Relaxed structures from a DFT study of PhEt adsorbed on Ru(10-15)

They can include metastable forms and reference structures, such as a clean host or a free molecule. Learned potentials proposed many of the starting structures, and made any amorphous part.

A slab (C8H10Ru80), relaxed in rev-vdW-DF2 with the first 40 atoms held:
98
Lattice="12.5651 0 0 -1.1695 10.7792 0 0 0 25" pbc="T T F"
Ru 6.883 0.747 6
Ru 6.591 3.442 6
Ru 6.299 6.136 6
Ru 6.006 8.831 6
Ru 0.308 0.034 6.134
Ru 0.016 2.728 6.134
Ru -0.276 5.423 6.134
Ru -0.569 8.118 6.134
Ru 4.544 1.856 6.803
Ru 4.252 4.551 6.803
Ru 3.96 7.246 6.803
Ru 3.667 9.941 6.803
Ru 10.535 1.143 6.937
Ru 10.242 3.838 6.937
Ru 9.95 6.533 6.937
Ru 9.657 9.227 6.937
Ru 2.498 0.271 7.607
Ru 2.205 2.966 7.607
Ru 1.913 5.661 7.607
Ru 1.621 8.355 7.607
Ru 8.196 2.252 7.741
Ru 7.903 4.947 7.741
Ru 7.611 7.642 7.741
Ru 7.318 10.337 7.741
Ru 0.159 1.381 8.411
Ru -0.134 4.075 8.411
Ru -0.426 6.77 8.411
Ru -0.718 9.465 8.411
Ru 6.149 0.667 8.544
Ru 5.857 3.362 8.544
Ru 5.564 6.057 8.544
Ru 5.272 8.752 8.544
Ru 10.385 2.49 9.214
Ru 10.092 5.185 9.214
Ru 9.8 7.88 9.214
Ru 9.508 10.574 9.214
Ru 3.81 1.777 9.348
Ru 3.518 4.471 9.348
Ru 3.225 7.166 9.348
Ru 2.933 9.861 9.348
Ru 8.348 0.909 10.007
Ru 8.058 3.601 10.009
Ru 7.761 6.291 10.004
Ru 7.467 8.989 10.002
Ru 1.767 0.192 10.118
Ru 1.478 2.883 10.118
Ru 1.184 5.584 10.119
Ru 0.89 8.274 10.12
Ru 6.006 2.015 10.793
Ru 5.712 4.711 10.794
Ru 5.42 7.404 10.792
Ru 5.124 10.1 10.791
Ru 11.971 1.288 10.949
Ru 11.673 3.993 10.935
Ru 11.11 9.387 10.945
Ru 11.381 6.698 10.955
Ru 3.929 0.43 11.647
Ru 3.639 3.124 11.644
Ru 3.346 5.815 11.644
Ru 3.057 8.507 11.643
Ru 9.629 2.405 11.742
Ru 9.336 5.106 11.742
Ru 9.039 7.784 11.709
Ru 8.743 10.5 11.71
Ru 1.581 1.553 12.324
Ru 1.285 4.225 12.32
Ru 0.996 6.906 12.326
Ru 0.754 9.624 12.308
Ru 7.55 0.823 12.469
Ru 7.257 3.514 12.473
Ru 6.967 6.21 12.47
Ru 6.667 8.902 12.465
Ru 11.895 2.683 13.081
Ru 11.608 5.313 13.082
Ru 5.319 1.941 13.229
Ru 5.031 4.636 13.232
Ru 4.743 7.33 13.229
Ru 11.293 8.04 13.154
Ru 4.453 10.029 13.228
Ru 11.023 10.751 13.161
H 8.494 9.618 14.716
H 1.8 9.683 14.813
H 1.668 7.126 14.94
C 9.569 9.524 14.884
C 10.129 8.207 15.015
H 9.45 7.359 15.118
C 10.321 10.685 15.205
C -0.221 9.23 15.344
C -0.817 10.547 15.276
C 11.518 8.079 15.361
H 10.984 0.832 15.482
H 0.966 0.615 15.585
C 1.258 9.157 15.63
H -0.652 7.13 15.724
C 1.851 7.769 15.821
H 2.942 7.836 15.947
H 1.449 9.777 16.526
H 1.439 7.259 16.705

A slab (C8H10Ru80), relaxed in rev-vdW-DF2 with the first 40 atoms held:
98
Lattice="12.5651 0 0 -1.1695 10.7792 0 0 0 25" pbc="T T F"
Ru 6.883 0.747 6
Ru 6.591 3.442 6
Ru 6.299 6.136 6
Ru 6.006 8.831 6
Ru 0.308 0.034 6.134
Ru 0.016 2.728 6.134
Ru -0.276 5.423 6.134
Ru -0.569 8.118 6.134
Ru 4.544 1.856 6.803
Ru 4.252 4.551 6.803
Ru 3.96 7.246 6.803
Ru 3.667 9.941 6.803
Ru 10.535 1.143 6.937
Ru 10.242 3.838 6.937
Ru 9.95 6.533 6.937
Ru 9.657 9.227 6.937
Ru 2.498 0.271 7.607
Ru 2.205 2.966 7.607
Ru 1.913 5.661 7.607
Ru 1.621 8.355 7.607
Ru 8.196 2.252 7.741
Ru 7.903 4.947 7.741
Ru 7.611 7.642 7.741
Ru 7.318 10.337 7.741
Ru 0.159 1.381 8.411
Ru -0.134 4.075 8.411
Ru -0.426 6.77 8.411
Ru -0.718 9.465 8.411
Ru 6.149 0.667 8.544
Ru 5.857 3.362 8.544
Ru 5.564 6.057 8.544
Ru 5.272 8.752 8.544
Ru 10.385 2.49 9.214
Ru 10.092 5.185 9.214
Ru 9.8 7.88 9.214
Ru 9.508 10.574 9.214
Ru 3.81 1.777 9.348
Ru 3.518 4.471 9.348
Ru 3.225 7.166 9.348
Ru 2.933 9.861 9.348
Ru 8.346 0.905 10.002
Ru 8.055 3.604 10.006
Ru 7.764 6.294 10.007
Ru 7.47 8.989 10.005
Ru 1.766 0.191 10.124
Ru 1.475 2.884 10.121
Ru 1.186 5.58 10.121
Ru 0.893 8.28 10.121
Ru 6.003 2.015 10.793
Ru 5.715 4.712 10.793
Ru 5.421 7.406 10.794
Ru 5.13 10.1 10.792
Ru 11.99 1.304 10.934
Ru 11.676 3.982 10.947
Ru 11.386 6.692 10.941
Ru 11.098 9.39 10.948
Ru 3.929 0.422 11.643
Ru 3.638 3.128 11.646
Ru 3.349 5.818 11.639
Ru 3.057 8.51 11.644
Ru 9.617 2.421 11.717
Ru 9.338 5.102 11.733
Ru 9.039 7.8 11.726
Ru 8.739 10.477 11.714
Ru 1.646 1.542 12.327
Ru 1.285 4.26 12.319
Ru 0.99 6.92 12.324
Ru 0.706 9.596 12.326
Ru 7.548 0.82 12.468
Ru 7.259 3.516 12.471
Ru 6.967 6.212 12.473
Ru 6.676 8.906 12.472
Ru 11.896 2.67 13.148
Ru 11.609 5.366 13.076
Ru 11.312 8.027 13.106
Ru 11.009 10.73 13.141
Ru 5.326 1.944 13.229
Ru 5.029 4.636 13.229
Ru 4.741 7.331 13.231
Ru 4.448 10.028 13.228
H 9.923 7.782 14.559
H 9.592 1.003 14.852
C 10.668 1.156 14.968
C 0.83 1.565 15.024
H 1.916 1.719 15.012
C 0.341 0.219 15.19
C 11.136 2.491 15.183
C -0.014 2.702 15.238
C 10.316 10.774 15.208
H 10.423 3.278 15.432
H 0.421 3.653 15.544
C 10.343 8.213 15.519
H 11.45 8.274 15.505
H 8.618 9.505 15.464
H -0.122 10.228 15.503
C 9.665 9.549 15.811
H 10.087 7.442 16.261
H 9.623 9.703 16.906

A slab (C8H10Ru80), relaxed in rev-vdW-DF2 with the first 40 atoms held:
98
Lattice="12.5651 0 0 -1.1695 10.7792 0 0 0 25" pbc="T T F"
Ru 6.883 0.747 6
Ru 6.591 3.442 6
Ru 6.299 6.136 6
Ru 6.006 8.831 6
Ru 0.308 0.034 6.134
Ru 0.016 2.728 6.134
Ru -0.276 5.423 6.134
Ru -0.569 8.118 6.134
Ru 4.544 1.856 6.803
Ru 4.252 4.551 6.803
Ru 3.96 7.246 6.803
Ru 3.667 9.941 6.803
Ru 10.535 1.143 6.937
Ru 10.242 3.838 6.937
Ru 9.95 6.533 6.937
Ru 9.657 9.227 6.937
Ru 2.498 0.271 7.607
Ru 2.205 2.966 7.607
Ru 1.913 5.661 7.607
Ru 1.621 8.355 7.607
Ru 8.196 2.252 7.741
Ru 7.903 4.947 7.741
Ru 7.611 7.642 7.741
Ru 7.318 10.337 7.741
Ru 0.159 1.381 8.411
Ru -0.134 4.075 8.411
Ru -0.426 6.77 8.411
Ru -0.718 9.465 8.411
Ru 6.149 0.667 8.544
Ru 5.857 3.362 8.544
Ru 5.564 6.057 8.544
Ru 5.272 8.752 8.544
Ru 10.385 2.49 9.214
Ru 10.092 5.185 9.214
Ru 9.8 7.88 9.214
Ru 9.508 10.574 9.214
Ru 3.81 1.777 9.348
Ru 3.518 4.471 9.348
Ru 3.225 7.166 9.348
Ru 2.933 9.861 9.348
Ru 8.343 0.906 10
Ru 8.055 3.604 10.006
Ru 7.765 6.296 10.009
Ru 7.471 8.987 10.007
Ru 1.768 0.19 10.121
Ru 1.474 2.885 10.122
Ru 1.185 5.577 10.118
Ru 0.892 8.278 10.12
Ru 6.002 2.015 10.793
Ru 5.713 4.712 10.793
Ru 5.421 7.407 10.794
Ru 5.129 10.1 10.792
Ru 11.986 1.3 10.929
Ru 11.68 3.983 10.944
Ru 11.382 6.686 10.944
Ru 11.092 9.393 10.947
Ru 3.929 0.424 11.643
Ru 3.639 3.127 11.647
Ru 3.346 5.817 11.643
Ru 3.054 8.509 11.644
Ru 9.615 2.42 11.717
Ru 9.338 5.1 11.738
Ru 9.042 7.801 11.742
Ru 8.739 10.483 11.714
Ru 1.623 1.538 12.316
Ru 1.301 4.256 12.316
Ru 0.99 6.926 12.321
Ru 0.713 9.592 12.323
Ru 7.545 0.823 12.467
Ru 7.26 3.516 12.468
Ru 6.966 6.211 12.472
Ru 6.673 8.906 12.471
Ru 11.898 2.658 13.147
Ru 11.595 5.374 13.088
Ru 11.31 8.028 13.082
Ru 11.017 10.73 13.148
Ru 5.324 1.945 13.228
Ru 5.03 4.637 13.23
Ru 4.736 7.33 13.231
Ru 4.446 10.027 13.228
H 9.676 0.311 14.849
C 10.672 0.752 14.932
C 10.773 2.194 15.001
C 0.506 0.517 15.139
C 0.608 1.972 15.079
H 9.849 2.77 15.099
H 1.607 2.404 15.172
H 1.551 4.76 15.204
C 12.037 2.809 15.306
H 11.535 4.923 15.262
C 10.608 10.701 15.269
H 0.235 10.732 15.395
H 10.464 9.687 15.645
C -0.444 4.198 15.898
C 0.961 4.74 16.135
H 0.912 5.773 16.506
H 11.555 4.195 16.849
H 1.5 4.134 16.879

A slab (C8H10Ru80), relaxed in rev-vdW-DF2 with the first 40 atoms held:
98
Lattice="12.5651 0 0 -1.1695 10.7792 0 0 0 25" pbc="T T F"
Ru 6.883 0.747 6
Ru 6.591 3.442 6
Ru 6.299 6.136 6
Ru 6.006 8.831 6
Ru 0.308 0.034 6.134
Ru 0.016 2.728 6.134
Ru -0.276 5.423 6.134
Ru -0.569 8.118 6.134
Ru 4.544 1.856 6.803
Ru 4.252 4.551 6.803
Ru 3.96 7.246 6.803
Ru 3.667 9.941 6.803
Ru 10.535 1.143 6.937
Ru 10.242 3.838 6.937
Ru 9.95 6.533 6.937
Ru 9.657 9.227 6.937
Ru 2.498 0.271 7.607
Ru 2.205 2.966 7.607
Ru 1.913 5.661 7.607
Ru 1.621 8.355 7.607
Ru 8.196 2.252 7.741
Ru 7.903 4.947 7.741
Ru 7.611 7.642 7.741
Ru 7.318 10.337 7.741
Ru 0.159 1.381 8.411
Ru -0.134 4.075 8.411
Ru -0.426 6.77 8.411
Ru -0.718 9.465 8.411
Ru 6.149 0.667 8.544
Ru 5.857 3.362 8.544
Ru 5.564 6.057 8.544
Ru 5.272 8.752 8.544
Ru 10.385 2.49 9.214
Ru 10.092 5.185 9.214
Ru 9.8 7.88 9.214
Ru 9.508 10.574 9.214
Ru 3.81 1.777 9.348
Ru 3.518 4.471 9.348
Ru 3.225 7.166 9.348
Ru 2.933 9.861 9.348
Ru 8.351 0.906 10.008
Ru 8.055 3.598 10.005
Ru 7.757 6.296 10
Ru 7.471 8.994 10.008
Ru 1.768 0.188 10.121
Ru 1.478 2.889 10.119
Ru 1.183 5.578 10.123
Ru 0.891 8.276 10.121
Ru 6.006 2.016 10.794
Ru 5.713 4.711 10.791
Ru 5.418 7.405 10.793
Ru 5.13 10.101 10.792
Ru 11.969 1.301 10.948
Ru 11.683 4.001 10.941
Ru 11.399 6.695 10.921
Ru 11.093 9.372 10.955
Ru 3.929 0.426 11.642
Ru 3.641 3.12 11.643
Ru 3.344 5.814 11.645
Ru 3.054 8.517 11.646
Ru 9.625 2.411 11.736
Ru 9.321 5.091 11.712
Ru 9.033 7.806 11.721
Ru 8.755 10.491 11.74
Ru 1.578 1.534 12.324
Ru 1.309 4.203 12.32
Ru 1.032 6.933 12.314
Ru 0.715 9.648 12.324
Ru 7.55 0.823 12.472
Ru 7.257 3.515 12.47
Ru 6.961 6.211 12.467
Ru 6.675 8.905 12.47
Ru 11.897 2.635 13.094
Ru 11.595 5.342 13.122
Ru 11.025 10.756 13.089
Ru 5.322 1.94 13.23
Ru 5.032 4.637 13.228
Ru 4.74 7.333 13.228
Ru 11.307 8.039 13.154
Ru 4.444 10.027 13.229
H 9.159 5.414 14.827
C 10.128 5.917 14.891
C 10.136 7.368 14.974
C -0.036 5.84 15.111
C -0.014 7.301 15.104
H 9.178 7.884 15.057
H 12.004 3.106 15.249
C 11.281 5.146 15.241
H 0.95 7.797 15.243
H 0.899 5.317 15.323
C 11.351 8.04 15.315
H 10.218 3.297 15.393
C 11.181 3.723 15.718
H 11.367 9.046 15.737
C 11.339 3.582 17.238
H 11.261 2.528 17.539
H -0.251 3.966 17.572
H 10.551 4.149 17.756

A slab (C8H10Ru80), relaxed in rev-vdW-DF2 with the first 40 atoms held:
98
Lattice="12.5651 0 0 -1.1695 10.7792 0 0 0 25" pbc="T T F"
Ru 6.883 0.747 6
Ru 6.591 3.442 6
Ru 6.299 6.136 6
Ru 6.006 8.831 6
Ru 0.308 0.034 6.134
Ru 0.016 2.728 6.134
Ru -0.276 5.423 6.134
Ru -0.569 8.118 6.134
Ru 4.544 1.856 6.803
Ru 4.252 4.551 6.803
Ru 3.96 7.246 6.803
Ru 3.667 9.941 6.803
Ru 10.535 1.143 6.937
Ru 10.242 3.838 6.937
Ru 9.95 6.533 6.937
Ru 9.657 9.227 6.937
Ru 2.498 0.271 7.607
Ru 2.205 2.966 7.607
Ru 1.913 5.661 7.607
Ru 1.621 8.355 7.607
Ru 8.196 2.252 7.741
Ru 7.903 4.947 7.741
Ru 7.611 7.642 7.741
Ru 7.318 10.337 7.741
Ru 0.159 1.381 8.411
Ru -0.134 4.075 8.411
Ru -0.426 6.77 8.411
Ru -0.718 9.465 8.411
Ru 6.149 0.667 8.544
Ru 5.857 3.362 8.544
Ru 5.564 6.057 8.544
Ru 5.272 8.752 8.544
Ru 10.385 2.49 9.214
Ru 10.092 5.185 9.214
Ru 9.8 7.88 9.214
Ru 9.508 10.574 9.214
Ru 3.81 1.777 9.348
Ru 3.518 4.471 9.348
Ru 3.225 7.166 9.348
Ru 2.933 9.861 9.348
Ru 8.342 0.904 10
Ru 8.055 3.603 10.006
Ru 7.765 6.297 10.008
Ru 7.471 8.987 10.007
Ru 1.768 0.191 10.121
Ru 1.475 2.888 10.123
Ru 1.186 5.578 10.118
Ru 0.891 8.278 10.12
Ru 6.002 2.015 10.792
Ru 5.713 4.71 10.792
Ru 5.421 7.406 10.794
Ru 5.129 10.099 10.792
Ru 11.985 1.299 10.923
Ru 11.683 3.985 10.94
Ru 11.385 6.684 10.948
Ru 11.091 9.394 10.954
Ru 3.932 0.422 11.645
Ru 3.635 3.123 11.647
Ru 3.348 5.817 11.642
Ru 3.052 8.51 11.642
Ru 9.61 2.414 11.713
Ru 9.336 5.1 11.732
Ru 9.045 7.799 11.742
Ru 8.743 10.481 11.72
Ru 1.618 1.534 12.316
Ru 1.302 4.258 12.32
Ru 0.994 6.922 12.323
Ru 0.721 9.591 12.323
Ru 7.546 0.819 12.468
Ru 7.257 3.516 12.468
Ru 6.965 6.209 12.472
Ru 6.675 8.906 12.47
Ru 11.878 2.66 13.133
Ru 11.605 5.367 13.091
Ru 11.32 8.026 13.087
Ru 11.014 10.742 13.149
Ru 5.325 1.943 13.228
Ru 5.028 4.636 13.229
Ru 4.737 7.33 13.231
Ru 4.447 10.025 13.228
H 9.526 2.002 14.842
C 10.587 1.751 14.905
C 10.931 0.34 14.981
H 9.134 4.3 14.959
C 0.699 0.967 15.087
C 0.336 2.381 15.11
H 8.948 10.397 15.075
H 1.754 0.709 15.21
H 11.631 4.943 15.216
C 11.527 2.765 15.266
H 1.126 3.103 15.332
C 11.104 10.746 15.307
H 11.358 9.771 15.725
C 11.137 4.118 15.817
C 9.641 4.386 15.934
H 9.465 5.407 16.302
H 9.168 3.683 16.635
H 11.621 4.236 16.805
